Relaxed structures from a DFT study of As on Ga's site at the Ga core of the Frank partial of vacancy type in GaAs (F-43m)

They can include metastable forms and reference structures, such as a clean host or a free molecule. Learned potentials proposed many of the starting structures, and made any amorphous part.

The defect in the dipole's cell (As309Ga307), relaxed in r2SCAN:
616
Lattice="21.3215 -21.2769 -1.8854 20.0624 21.2769 1.9412 0 0 16.0337" pbc="T T T"
Ga 26.296 -11.023 0.032
As 26.304 -8.56 0.042
Ga 28.556 -7.581 0.016
As 33.085 -7.476 0.044
Ga 7.865 -6.64 0.04
Ga 35.282 -6.269 0.045
As 7.914 -4.17 0.029
Ga 30.582 -3.91 -0.049
As 35.291 -3.738 0.042
Ga 10.277 -3.617 -0.032
Ga 3.356 -2.955 0.027
Ga 37.649 -2.85 0.047
As 3.499 -0.47 0.04
As 37.719 -0.354 0.04
As 19.111 -18.34 0.085
Ga 21.497 -17.575 0.09
As 21.587 -15.112 0.07
Ga 23.945 -14.329 0.06
Ga 16.939 -14.109 0.072
As 23.976 -11.864 0.052
As 16.997 -11.642 0.068
Ga 19.344 -10.95 0.065
Ga 12.428 -10.403 0.075
As 19.377 -8.5 0.066
As 12.445 -7.948 0.088
Ga 21.699 -7.751 0.061
Ga 14.813 -7.389 0.06
As 21.704 -5.306 0.067
As 28.499 -5.151 0.07
As 14.846 -4.958 0.063
Ga 24 -4.524 0.075
Ga 17.191 -4.327 0.071
As 24.085 -2.092 0.101
As 17.246 -1.909 0.091
Ga 19.562 -1.173 0.071
Ga 12.698 -0.594 0.098
Ga 26.349 -1.22 0.221
Ga 14.955 2.116 0.22
As 12.599 1.737 0.874
Ga 9.473 7.572 1.785
As 7.361 6.188 1.938
As 14.096 7.651 1.924
As 9.533 10.031 1.873
As 16.312 11.023 1.946
Ga 11.694 11.317 1.922
As 18.641 14.321 1.949
Ga 27.461 -14.284 2.034
As 27.476 -11.781 2.042
Ga 29.689 -10.617 2.012
As 29.765 -8.148 2.034
Ga 31.877 -6.743 2.016
As 31.856 -4.195 2.008
As 4.507 -3.835 2.029
Ga 6.895 -3.165 2.032
Ga 34.063 -2.929 2.031
As 7.174 -0.651 2.022
As 34.089 -0.318 2.024
Ga 4.815 0.32 2.019
Ga 38.957 0.457 2.044
Ga 31.87 0.9 2.034
As 4.97 2.822 2.008
As 32.135 3.418 1.987
Ga 7.377 3.61 2.017
Ga 34.524 4.008 2.008
As 25.295 4.365 2.033
As 18.538 4.523 2.045
Ga 27.644 4.915 2.017
Ga 20.826 5.303 2.028
As 34.641 6.501 2.006
As 27.725 7.352 1.999
As 20.846 7.742 1.992
Ga 30.099 7.869 2.009
Ga 23.16 8.478 1.994
Ga 16.341 8.581 1.963
As 30.122 10.324 1.997
As 23.188 10.922 1.978
Ga 25.528 11.602 1.985
Ga 18.616 11.865 1.961
As 25.563 14.051 1.974
Ga 20.98 15.104 1.961
As 21.048 17.565 1.953
As 22.683 -18.405 2.098
Ga 17.935 -17.491 2.085
As 25.12 -15.143 2.066
As 18.06 -15.014 2.076
Ga 20.422 -14.277 2.075
As 20.477 -11.815 2.068
As 13.541 -11.345 2.066
Ga 22.813 -11.045 2.058
Ga 15.893 -10.722 2.072
As 22.837 -8.589 2.061
As 15.917 -8.271 2.075
Ga 25.146 -7.767 2.052
As 8.957 -7.565 2.052
Ga 18.264 -7.626 2.071
Ga 11.307 -6.963 2.062
As 25.134 -5.321 2.068
As 18.285 -5.189 2.078
As 11.322 -4.48 2.07
Ga 20.597 -4.455 2.073
Ga 27.378 -4.368 2.102
Ga 13.73 -4.114 2.068
As 20.654 -2.018 2.081
As 13.7 -1.719 2.076
Ga 22.95 -1.248 2.091
Ga 16.077 -1.076 2.081
As 22.98 1.181 2.061
As 16.254 1.314 2.095
Ga 25.29 1.96 2.071
Ga 18.521 2.093 2.067
Ga 13.996 5.258 2.128
As 27.632 -1.962 2.183
As 11.57 4.746 2.536
As 12.745 1.499 3.389
As 10.85 6.885 3.661
Ga 12.903 8.27 3.909
As 12.903 10.7 3.927
Ga 15.138 11.768 3.949
As 15.155 14.247 3.938
As 17.509 17.598 3.941
As 19.973 20.878 3.944
Ga 26.276 -11.037 4.049
As 12.444 -7.94 4.043
Ga 28.517 -7.585 4.037
As 33.067 -7.445 4.016
Ga 35.277 -6.262 4.047
As 35.283 -3.737 4.034
Ga 3.357 -2.959 4.025
Ga 29.481 -1.695 3.96
As 3.505 -0.474 3.997
As 37.714 -0.354 4.045
Ga 1.167 0.399 3.991
As 30.516 0.48 4.035
Ga 35.364 0.513 4.035
Ga 15.042 2.108 4.032
As 8.555 2.616 4.045
As 35.613 3.043 4.021
Ga 3.751 3.655 3.994
As 28.721 4.096 4.04
Ga 31.11 4.443 4.016
As 21.91 4.456 4.042
Ga 17.434 5.344 4.049
As 31.206 6.912 4.004
Ga 33.566 7.47 4.012
As 24.269 7.626 4.002
As 17.441 7.777 3.987
Ga 26.61 8.27 3.983
Ga 19.737 8.584 3.998
As 26.642 10.705 3.982
As 19.751 11.033 3.972
Ga 29.014 11.252 3.997
Ga 22.077 11.796 3.98
As 22.122 14.253 3.968
Ga 24.475 14.968 3.979
Ga 17.472 15.128 3.951
Ga 19.877 18.4 3.952
As 19.109 -18.343 4.093
Ga 21.495 -17.581 4.101
As 21.582 -15.118 4.082
Ga 23.938 -14.339 4.074
Ga 16.941 -14.109 4.078
As 23.962 -11.875 4.065
As 16.997 -11.645 4.073
Ga 19.343 -10.953 4.073
Ga 12.433 -10.395 4.055
As 26.283 -8.579 4.055
As 19.373 -8.505 4.073
Ga 21.695 -7.759 4.067
Ga 14.808 -7.373 4.085
Ga 7.858 -6.634 4.056
As 21.694 -5.318 4.074
As 28.516 -5.194 4.063
As 14.83 -4.936 4.096
Ga 23.989 -4.541 4.074
Ga 17.18 -4.327 4.082
As 7.9 -4.161 4.061
Ga 30.544 -3.835 4.053
Ga 37.642 -2.851 4.051
As 24.018 -2.112 4.109
As 17.22 -1.908 4.074
Ga 26.287 -1.291 4.102
Ga 19.524 -1.164 4.069
Ga 12.708 -0.786 4.139
Ga 8.248 0.114 4.147
As 26.366 1.107 4.071
As 19.552 1.266 4.1
Ga 21.851 2.022 4.062
As 15.172 4.501 4.089
Ga 24.216 5.198 4.051
Ga 10.268 -3.64 4.176
Ga 11.028 3.094 4.252
As 10.352 -1.222 4.818
Ga 28.583 1.803 4.795
Ga 9.56 7.33 5.784
As 9.602 9.881 5.829
As 7.349 6.15 5.9
As 14 7.516 5.94
Ga 11.684 11.326 5.91
Ga 27.495 -14.309 6.048
As 27.491 -11.803 6.038
Ga 29.721 -10.671 5.958
As 29.783 -8.197 6.005
Ga 31.897 -6.782 6.028
As 31.903 -4.274 6.026
As 4.471 -3.85 6.038
Ga 34.077 -2.955 6.042
As 34.129 -0.342 6.039
Ga 4.667 0.341 6.028
Ga 31.927 0.853 6.028
As 4.953 2.823 5.997
As 32.15 3.397 6.014
Ga 7.376 3.602 6.017
Ga 34.52 4.016 6.024
As 25.333 4.339 6.033
Ga 27.663 5.05 6.024
Ga 20.808 5.292 6.049
As 34.646 6.505 6.019
As 27.708 7.449 6.007
As 20.858 7.735 6
Ga 30.103 7.874 6
Ga 16.253 8.513 5.981
Ga 23.169 8.483 6.005
As 30.13 10.33 5.998
As 23.189 10.924 5.988
As 16.287 10.977 5.959
Ga 25.533 11.583 5.992
Ga 18.596 11.842 5.972
As 25.563 14.037 5.986
As 18.632 14.305 5.958
Ga 20.973 15.095 5.968
As 21.047 17.559 5.957
As 22.693 -18.404 6.109
Ga 17.938 -17.488 6.093
As 25.138 -15.146 6.074
As 18.061 -15.008 6.085
Ga 20.421 -14.274 6.083
As 20.478 -11.812 6.077
As 13.534 -11.317 6.073
Ga 22.812 -11.039 6.069
Ga 15.895 -10.731 6.077
As 22.84 -8.583 6.069
As 15.919 -8.287 6.077
Ga 25.148 -7.753 6.058
As 8.972 -7.574 6.056
Ga 18.262 -7.63 6.078
Ga 11.356 -7.092 6.075
As 25.153 -5.305 6.065
As 18.277 -5.197 6.084
As 11.408 -4.664 6.084
Ga 20.587 -4.462 6.077
Ga 27.414 -4.362 6.059
Ga 13.742 -4.011 6.104
Ga 6.837 -3.166 6.062
As 20.601 -2.027 6.086
As 27.735 -1.938 6.07
Ga 22.892 -1.254 6.084
Ga 16.199 -1.034 6.102
As 6.924 -0.635 6.083
Ga 38.966 0.453 6.051
As 22.927 1.172 6.064
As 16.053 1.368 6.141
Ga 25.211 1.91 6.051
Ga 18.385 2.108 6.09
As 18.508 4.535 6.076
Ga 13.901 5.069 6.076
As 13.85 -1.566 6.151
As 12.107 3.431 6.386
As 10.38 -1.186 7.345
Ga 28.6 1.807 7.272
As 10.704 6.866 7.843
Ga 12.83 8.204 7.928
As 12.873 10.668 7.92
As 15.145 14.242 7.941
As 17.508 17.599 7.945
Ga 26.29 -11.035 8.046
Ga 28.543 -7.614 8.019
As 33.081 -7.469 8.031
As 28.532 -5.213 8.036
As 7.914 -4.171 8.046
Ga 30.566 -3.859 8.021
Ga 10.277 -3.617 7.986
Ga 3.355 -2.955 8.043
Ga 26.311 -1.274 8.046
Ga 8.333 0.209 7.963
Ga 1.164 0.4 8.03
As 30.537 0.493 8.031
Ga 35.373 0.512 8.046
As 26.385 1.12 8.027
As 8.585 2.825 8.045
As 35.622 3.045 8.026
Ga 3.77 3.655 8.002
As 28.732 4.107 8.006
As 21.921 4.451 8.049
Ga 31.118 4.483 7.993
Ga 24.226 5.192 8.021
As 31.207 6.94 8.005
Ga 33.568 7.495 8.015
As 24.269 7.622 8.014
As 17.45 7.778 7.983
Ga 26.61 8.269 8.028
Ga 19.743 8.583 7.994
As 26.639 10.703 8.008
As 19.752 11.031 7.979
Ga 29.01 11.247 8.001
Ga 15.112 11.756 7.951
Ga 22.076 11.792 7.989
As 22.113 14.247 7.977
Ga 24.462 14.957 7.984
Ga 17.466 15.127 7.956
Ga 19.881 18.403 7.958
As 19.999 20.881 7.95
As 19.11 -18.339 8.099
Ga 21.496 -17.576 8.105
As 21.586 -15.114 8.086
Ga 23.942 -14.334 8.075
Ga 16.953 -14.093 8.089
As 23.971 -11.871 8.068
As 17.004 -11.631 8.085
Ga 19.349 -10.945 8.082
Ga 12.43 -10.4 8.089
As 26.294 -8.579 8.052
As 19.377 -8.498 8.082
As 12.445 -7.946 8.104
Ga 21.698 -7.753 8.073
Ga 14.813 -7.388 8.077
Ga 7.865 -6.641 8.056
Ga 35.28 -6.267 8.059
As 21.698 -5.311 8.077
As 14.844 -4.957 8.082
Ga 23.994 -4.536 8.059
Ga 17.189 -4.327 8.093
As 35.291 -3.739 8.052
Ga 37.647 -2.852 8.063
As 24.043 -2.107 8.053
As 17.236 -1.909 8.126
Ga 29.53 -1.7 8.141
Ga 19.548 -1.17 8.117
Ga 12.699 -0.594 8.119
As 3.499 -0.47 8.056
As 37.721 -0.355 8.056
As 19.562 1.26 8.067
Ga 21.86 2.016 8.07
As 15.114 4.515 8.12
Ga 17.389 5.348 8.084
Ga 14.954 2.113 8.241
Ga 10.73 4.358 8.159
As 12.598 1.738 8.895
Ga 9.473 7.571 9.805
As 14.094 7.653 9.932
As 9.533 10.03 9.897
Ga 11.691 11.323 9.921
Ga 29.686 -10.616 10.036
Ga 31.905 -6.809 10.038
Ga 27.39 -4.37 10.003
As 31.912 -4.305 10.011
As 4.506 -3.835 10.045
Ga 6.894 -3.165 10.048
Ga 34.065 -2.945 10.048
As 27.689 -1.962 9.952
As 7.173 -0.651 10.039
As 34.087 -0.306 10.042
Ga 4.815 0.32 10.035
Ga 31.925 1.026 9.987
Ga 25.303 1.948 10.033
As 4.969 2.822 10.025
As 32.174 3.505 10.009
Ga 7.376 3.61 10.034
Ga 34.556 4.048 10.025
As 25.306 4.357 10.041
Ga 27.651 4.922 10.03
Ga 20.826 5.304 10.05
As 7.36 6.187 9.956
As 34.659 6.53 10.021
As 27.727 7.357 10.017
As 20.846 7.743 10.012
Ga 30.101 7.873 10.009
Ga 23.161 8.478 10.015
Ga 16.338 8.582 9.978
As 30.124 10.327 10.008
As 23.189 10.922 9.998
As 16.309 11.025 9.961
Ga 25.529 11.602 10.002
Ga 18.614 11.866 9.977
As 25.563 14.05 9.991
As 18.639 14.322 9.965
Ga 20.979 15.105 9.978
As 21.047 17.565 9.969
As 22.682 -18.404 10.115
Ga 17.945 -17.485 10.102
As 25.12 -15.143 10.083
As 18.069 -15.005 10.093
Ga 20.429 -14.272 10.092
Ga 27.461 -14.284 10.053
As 20.483 -11.809 10.085
As 27.475 -11.781 10.059
As 13.551 -11.325 10.083
Ga 22.818 -11.04 10.075
Ga 15.904 -10.708 10.088
As 22.843 -8.584 10.073
As 15.925 -8.259 10.092
As 29.759 -8.15 10.051
Ga 25.151 -7.762 10.058
As 8.958 -7.566 10.069
Ga 18.273 -7.616 10.088
Ga 11.307 -6.963 10.08
As 25.143 -5.315 10.058
As 18.297 -5.181 10.096
As 11.322 -4.48 10.087
Ga 20.611 -4.448 10.087
Ga 13.731 -4.114 10.088
As 20.703 -2.013 10.105
As 13.701 -1.719 10.101
Ga 23.02 -1.252 10.099
Ga 16.078 -1.076 10.114
Ga 38.957 0.457 10.06
As 22.994 1.177 10.072
As 16.254 1.315 10.118
Ga 18.521 2.094 10.09
As 18.538 4.524 10.067
Ga 13.994 5.26 10.141
As 11.569 4.745 10.552
As 12.744 1.499 11.409
As 10.85 6.882 11.679
Ga 12.903 8.269 11.917
As 12.901 10.698 11.928
Ga 28.521 -7.532 12.044
As 33.096 -7.501 12.034
Ga 30.595 -3.94 12.008
Ga 3.356 -2.958 12.042
Ga 26.52 -1.219 11.999
As 3.504 -0.474 12.014
Ga 1.167 0.4 12.008
Ga 35.369 0.522 12.046
As 30.63 0.636 12.033
As 35.625 3.058 12.037
Ga 3.751 3.656 12.011
Ga 31.138 4.509 12.026
As 31.216 6.96 12.019
Ga 33.583 7.494 12.027
As 24.274 7.616 12.019
As 17.439 7.78 12.003
Ga 26.613 8.27 12.001
Ga 19.736 8.586 12.015
As 26.643 10.705 12
As 19.75 11.035 11.989
Ga 29.015 11.251 12.012
Ga 15.136 11.767 11.964
Ga 22.076 11.796 11.998
As 15.156 14.246 11.951
As 22.121 14.253 11.985
Ga 24.475 14.968 11.996
Ga 17.472 15.129 11.967
As 17.509 17.599 11.957
Ga 19.877 18.401 11.969
As 19.974 20.878 11.961
As 19.112 -18.34 12.111
Ga 21.499 -17.578 12.119
As 21.586 -15.114 12.1
Ga 23.942 -14.333 12.091
Ga 16.962 -14.085 12.095
As 23.968 -11.866 12.082
As 17.012 -11.624 12.09
Ga 26.282 -11.022 12.064
Ga 19.358 -10.936 12.089
Ga 12.437 -10.389 12.074
As 26.293 -8.557 12.069
As 19.39 -8.487 12.09
As 12.449 -7.935 12.061
Ga 21.714 -7.741 12.08
Ga 14.813 -7.367 12.103
Ga 7.858 -6.636 12.073
Ga 35.284 -6.273 12.066
As 21.726 -5.295 12.087
As 28.475 -5.116 12.054
As 14.838 -4.931 12.115
Ga 24.027 -4.517 12.067
Ga 17.189 -4.323 12.101
As 7.899 -4.163 12.078
As 35.293 -3.739 12.051
Ga 37.648 -2.847 12.07
As 24.202 -2.088 12.099
As 17.249 -1.905 12.095
Ga 19.565 -1.168 12.091
As 37.717 -0.35 12.063
As 26.402 1.155 12.058
As 19.564 1.264 12.117
Ga 21.864 2.016 12.073
Ga 15.04 2.113 12.051
As 8.553 2.616 12.062
As 28.754 4.122 12.055
As 15.169 4.506 12.105
As 21.917 4.451 12.06
Ga 24.226 5.184 12.063
Ga 17.431 5.347 12.066
Ga 10.267 -3.641 12.193
Ga 12.704 -0.786 12.158
Ga 8.246 0.114 12.164
Ga 11.027 3.093 12.269
Ga 30.201 -1.635 12.501
As 10.349 -1.222 12.834
Ga 28.605 1.832 12.804
Ga 9.559 7.329 13.804
As 7.348 6.15 13.918
As 9.598 9.878 13.851
Ga 11.698 11.287 13.93
Ga 29.712 -10.66 13.974
As 29.767 -8.179 14.02
Ga 31.926 -6.873 14.047
As 31.953 -4.389 14.02
Ga 4.667 0.341 14.045
Ga 32 1.044 14.042
As 4.953 2.824 14.015
As 32.194 3.527 14.043
Ga 7.376 3.603 14.034
Ga 34.572 4.064 14.043
As 25.348 4.327 14.048
Ga 27.676 5.052 14.041
As 34.67 6.542 14.036
As 13.996 7.523 13.956
As 27.712 7.451 14.027
As 20.858 7.734 14.015
Ga 30.105 7.888 14.024
Ga 16.251 8.514 13.997
Ga 23.171 8.478 14.019
As 30.132 10.34 14.019
As 23.19 10.92 14.003
As 16.285 10.978 13.976
Ga 25.533 11.583 14.01
Ga 18.594 11.843 13.989
As 25.562 14.037 14.003
As 18.63 14.306 13.975
Ga 20.972 15.096 13.985
As 21.046 17.559 13.974
As 22.694 -18.403 14.128
Ga 17.944 -17.486 14.113
As 25.139 -15.143 14.092
As 18.063 -15.006 14.102
Ga 20.423 -14.272 14.102
Ga 27.495 -14.306 14.065
As 20.479 -11.809 14.095
As 27.489 -11.797 14.055
As 13.538 -11.311 14.092
Ga 22.813 -11.038 14.087
Ga 15.9 -10.725 14.095
As 22.839 -8.581 14.088
As 15.926 -8.281 14.095
Ga 25.146 -7.762 14.078
As 8.972 -7.573 14.075
Ga 18.271 -7.623 14.095
Ga 11.357 -7.091 14.093
As 25.121 -5.312 14.091
As 18.295 -5.189 14.1
As 11.409 -4.663 14.101
Ga 20.609 -4.454 14.092
Ga 27.379 -4.414 14.101
Ga 13.743 -4.01 14.121
As 4.47 -3.85 14.055
Ga 6.836 -3.166 14.079
Ga 34.086 -2.97 14.059
As 20.687 -2.022 14.094
Ga 23.011 -1.262 14.092
Ga 16.202 -1.032 14.111
As 6.923 -0.635 14.1
As 34.121 -0.319 14.052
Ga 38.968 0.456 14.068
As 22.944 1.164 14.077
Ga 25.225 1.894 14.068
Ga 18.39 2.109 14.103
As 18.508 4.535 14.09
Ga 13.898 5.075 14.092
Ga 20.81 5.291 14.063
As 27.535 -1.967 14.231
As 13.853 -1.566 14.164
As 16.056 1.37 14.155
As 12.107 3.433 14.403
As 29.916 -1.688 14.978
Ga 28.57 1.81 15.274
As 10.379 -1.186 15.36
As 10.707 6.863 15.86
Ga 8.332 0.209 15.98
Ga 1.165 0.401 16.048
As 30.529 0.478 15.964
As 35.627 3.047 16.044
Ga 3.771 3.656 16.02
As 28.744 4.102 16.025
Ga 31.123 4.508 16.037
Ga 24.229 5.183 16.034
As 31.209 6.957 16.036
Ga 33.574 7.5 16.038
As 24.271 7.615 16.028
As 17.449 7.778 15.998
Ga 12.834 8.198 15.954
Ga 26.61 8.269 16.047
Ga 19.743 8.583 16.008
As 12.878 10.659 15.952
As 26.639 10.703 16.025
As 19.751 11.03 15.994
Ga 29.009 11.248 16.023
Ga 15.114 11.752 15.971
Ga 22.075 11.791 16.004
As 15.148 14.239 15.962
As 22.113 14.246 15.993
Ga 24.462 14.957 16
Ga 17.468 15.127 15.975
As 17.51 17.6 15.964
Ga 19.883 18.404 15.976
As 20 20.882 15.968
Ga 35.372 0.515 16.053
As 26.376 1.153 16.085
As 19.568 1.258 16.076
Ga 21.866 2.013 16.084
As 8.585 2.823 16.062
As 21.923 4.448 16.06
As 15.112 4.519 16.135
Ga 17.388 5.348 16.099
Ga 10.73 4.357 16.178
